Relaxed structures: Pmn21 Cu3PSe4(110) on P63mc ZnO(10-10)

1 cell of Cu3PSe4(110) on 4 of ZnO(10-10), with [001] along [1-210]; the film is strained by +2.8% and +1.7% in the plane and −2.0% along its normal. The learned potential PET-MAD placed the film on the substrate, for up to three pairs of terminations. DFT then relaxed up to 6 Å on each side of the interface, with the rest of the substrate held and the rest of the film rigid, and the same atoms of each slab alone.

The interface (30 Cu, 64 O, 10 P, 40 Se and 64 Zn atoms), relaxed in r2SCAN+rVV10:
208
Lattice="6.4641 0 0 0 10.4037 0 0 0 60.48" pbc="T T F"
O 1.613 3.217 7.428
O 4.845 3.217 7.428
O 1.613 8.418 7.428
O 4.845 8.418 7.428
Zn 1.609 5.027 7.752
Zn 4.841 5.027 7.752
Zn 1.609 10.229 7.752
Zn 4.841 10.229 7.752
Zn 3.229 2.608 8.23
Zn 6.461 2.608 8.23
Zn 3.229 7.809 8.23
Zn 6.461 7.809 8.23
O 3.225 0.644 8.357
O 6.457 0.644 8.357
O 3.225 5.846 8.357
O 6.457 5.846 8.357
O 3.231 3.235 10.187
O 6.463 3.235 10.187
O 3.231 8.436 10.187
O 6.463 8.436 10.187
Zn 3.231 5.194 10.259
Zn 6.463 5.194 10.259
Zn 3.231 10.396 10.259
Zn 6.463 10.396 10.259
O 1.615 0.644 11.136
O 4.847 0.644 11.136
Zn 1.615 2.624 11.104
Zn 4.847 2.624 11.104
O 1.615 5.846 11.136
O 4.847 5.846 11.136
Zn 1.615 7.826 11.104
Zn 4.847 7.826 11.104
Zn 1.616 0.002 12.99
Zn 4.848 0.002 12.99
O 1.616 3.228 12.99
O 4.848 3.228 12.99
Zn 1.616 5.204 12.99
Zn 4.848 5.204 12.99
O 1.616 8.43 12.99
O 4.848 8.43 12.99
O 0 0.627 13.923
O 3.232 0.627 13.923
Zn 0 2.603 13.923
Zn 3.232 2.603 13.923
O 0 5.829 13.923
O 3.232 5.829 13.923
Zn 0 7.805 13.923
Zn 3.232 7.805 13.923
Zn 0 0.002 15.789
Zn 3.232 0.002 15.789
O 0 3.228 15.789
O 3.232 3.228 15.789
Zn 0 5.204 15.789
Zn 3.232 5.204 15.789
O 0 8.43 15.789
O 3.232 8.43 15.789
O 1.616 0.627 16.722
O 4.848 0.627 16.722
Zn 1.616 2.603 16.722
Zn 4.848 2.603 16.722
O 1.616 5.829 16.722
O 4.848 5.829 16.722
Zn 1.616 7.805 16.722
Zn 4.848 7.805 16.722
Zn 1.616 0.002 18.588
Zn 4.848 0.002 18.588
O 1.616 3.228 18.588
O 4.848 3.228 18.588
Zn 1.616 5.204 18.588
Zn 4.848 5.204 18.588
O 1.616 8.43 18.588
O 4.848 8.43 18.588
O 0 0.627 19.521
O 3.232 0.627 19.521
Zn 0 2.603 19.521
Zn 3.232 2.603 19.521
O 0 5.829 19.521
O 3.232 5.829 19.521
Zn 0 7.805 19.521
Zn 3.232 7.805 19.521
Zn 0 0.002 21.387
Zn 3.232 0.002 21.387
O 0 3.228 21.387
O 3.232 3.228 21.387
Zn 0 5.204 21.387
Zn 3.232 5.204 21.387
O 0 8.43 21.387
O 3.232 8.43 21.387
O 1.616 0.627 22.32
O 4.848 0.627 22.32
Zn 1.616 2.603 22.32
Zn 4.848 2.603 22.32
O 1.616 5.829 22.32
O 4.848 5.829 22.32
Zn 1.616 7.805 22.32
Zn 4.848 7.805 22.32
Zn 1.606 0.005 24.183
Zn 4.859 0.023 24.226
O 1.586 3.227 24.179
O 4.84 3.222 24.183
Zn 1.613 5.198 24.176
Zn 4.853 5.197 24.163
O 1.615 8.435 24.17
O 4.849 8.442 24.204
Zn 3.211 2.54 25.043
O 3.239 5.867 25.049
O 3.207 0.581 25.143
Zn 6.446 2.57 25.112
O 6.459 5.845 25.08
Zn 0.018 7.815 25.092
Zn 3.214 7.835 25.099
O 0.028 0.611 25.16
O 3.187 3.195 26.879
Zn 3.307 5.154 26.866
Zn 6.414 5.168 26.929
O 6.397 3.208 26.99
O 0.113 8.476 26.98
O 3.129 8.47 27.022
Zn 0.076 0.071 27.115
Zn 3.171 0.075 27.097
Zn 4.863 7.952 27.584
O 1.651 5.629 27.745
O 4.85 6.035 27.723
O 4.854 0.618 27.789
Zn 1.587 2.626 27.84
Zn 4.776 2.5 27.871
Zn 1.63 7.607 27.887
O 1.633 0.713 28.157
Cu 1.523 4.636 29.487
Se 4.038 4.023 29.726
Cu 4.831 6.335 29.697
Se 0.747 6.942 30.106
Cu 1.757 0.709 30.225
Se 4.163 0.756 30.91
Se 0.845 2.897 30.942
P 4.939 2.763 31.293
Se 4.09 7.45 31.649
P 1.766 7.606 31.964
Se 1.062 9.778 32.192
Cu 5.157 9.502 32.316
Cu 1.87 3.76 32.983
Se 4.29 3.752 33.219
Se 1.013 6.02 33.425
Cu 5.056 6.1 33.428
Se 4.27 10.305 34.41
Cu 1.841 10.389 34.411
Se 1.061 2.278 34.724
Cu 5.131 2.152 34.779
Cu 1.871 6.718 35.528
Se 4.261 6.793 35.634
Se 0.869 8.847 36.02
P 5.047 8.914 36.013
Se 4.103 3.06 36.741
P 1.817 2.996 36.755
Se 1.033 5.117 37.137
Cu 5.108 5.189 37.238
Se 4.291 9.635 38.04
Cu 1.895 9.755 37.975
Se 1.005 1.565 38.316
Cu 5.038 1.54 38.354
Cu 1.81 5.899 39.329
Se 4.236 5.864 39.36
Se 1.061 8.204 39.635
Cu 5.131 8.079 39.69
Cu 1.871 2.24 40.439
Se 4.261 2.316 40.544
Se 0.869 4.37 40.931
P 5.047 4.436 40.924
P 1.817 8.922 41.666
Se 4.103 8.986 41.652
Se 1.033 0.639 42.047
Cu 5.108 0.711 42.149
Cu 1.895 5.277 42.886
Se 4.291 5.158 42.951
Se 1.005 7.491 43.226
Cu 5.038 7.467 43.265
Cu 1.81 1.422 44.239
Se 4.236 1.387 44.271
Se 1.061 3.726 44.546
Cu 5.131 3.601 44.601
Cu 1.871 8.166 45.35
Se 4.261 8.242 45.455
Se 0.869 10.296 45.842
P 5.047 10.363 45.835
P 1.817 4.444 46.577
Se 4.103 4.509 46.563
Se 1.033 6.565 46.958
Cu 5.108 6.638 47.06
Cu 1.895 0.8 47.797
Se 4.291 0.68 47.862
Se 1.005 3.014 48.137
Cu 5.051 2.965 48.203
Se 4.283 7.449 49.149
Cu 1.855 7.351 49.207
Se 1.081 9.672 49.459
Cu 5.131 9.695 49.721
Se 4.12 3.903 50.246
Cu 1.732 3.618 50.289
P 5.026 5.959 50.699
Se 0.836 5.779 50.755
Cu 5.379 2.104 50.978
P 1.814 0.054 51.475
Se 4.103 0.245 51.714
Se 1.027 2.092 51.944
Cu 2.084 7.288 52.032
Cu 5.313 8.703 52.234
Se 4.248 6.634 52.672
Se 1.032 9.112 53.067

The strained slab of Pmn21 Cu3PSe4(110) alone (30 Cu, 10 P and 40 Se atoms), relaxed in r2SCAN+rVV10:
80
Lattice="6.4641 0 0 0 10.4037 0 0 0 38.4" pbc="T T F"
Se 4.263 4.29 7.422
Se 1.013 6.739 7.818
Cu 2.083 4.663 8.237
Cu 5.298 6.138 8.442
Se 4.249 0.887 8.57
Se 0.863 2.755 8.806
P 5.012 2.943 9.032
Cu 2.117 0.882 9.488
Se 4.056 7.604 9.742
P 1.772 7.412 9.797
Se 0.871 9.488 10.222
Cu 4.933 9.775 10.249
Cu 1.888 3.695 10.786
Se 4.291 3.715 11.055
Cu 5.067 6.052 11.299
Se 1.025 5.925 11.351
Cu 1.776 10.397 12.277
Se 4.201 10.382 12.4
Se 1.062 2.286 12.627
Cu 5.132 2.16 12.681
Cu 1.872 6.726 13.431
Se 4.262 6.801 13.536
Se 0.87 8.855 13.922
P 5.048 8.922 13.916
Se 4.104 3.068 14.644
P 1.817 3.004 14.658
Se 1.034 5.125 15.039
Cu 5.109 5.197 15.141
Se 4.292 9.643 15.943
Cu 1.895 9.763 15.878
Se 1.006 1.573 16.218
Cu 5.039 1.549 16.257
Cu 1.811 5.907 17.231
Se 4.237 5.873 17.263
Se 1.062 8.212 17.538
Cu 5.132 8.087 17.592
Cu 1.872 2.248 18.341
Se 4.262 2.324 18.447
Se 0.87 4.378 18.833
P 5.048 4.445 18.827
P 1.817 8.93 19.569
Se 4.104 8.995 19.555
Se 1.034 0.647 19.95
Cu 5.109 0.72 20.052
Cu 1.895 5.285 20.789
Se 4.292 5.166 20.853
Se 1.006 7.499 21.129
Cu 5.039 7.475 21.168
Cu 1.811 1.43 22.142
Se 4.237 1.395 22.174
Se 1.062 3.735 22.449
Cu 5.132 3.609 22.503
Cu 1.872 8.174 23.252
Se 4.262 8.25 23.358
Se 0.87 10.304 23.744
P 5.048 10.371 23.737
P 1.817 4.452 24.479
Se 4.104 4.517 24.465
Se 1.034 6.573 24.861
Cu 5.109 6.646 24.963
Cu 1.895 0.808 25.7
Se 4.292 0.689 25.764
Se 1.006 3.022 26.04
Cu 5.052 2.973 26.105
Cu 1.856 7.359 27.11
Se 4.284 7.457 27.051
Se 1.082 9.68 27.362
Cu 5.132 9.703 27.624
Se 4.121 3.911 28.148
Cu 1.733 3.626 28.191
P 5.027 5.968 28.601
Se 0.837 5.787 28.658
Cu 5.38 2.112 28.88
P 1.814 0.062 29.377
Se 4.104 0.253 29.617
Se 1.027 2.1 29.846
Cu 2.085 7.296 29.934
Cu 5.314 8.711 30.136
Se 4.249 6.642 30.574
Se 1.033 9.121 30.97
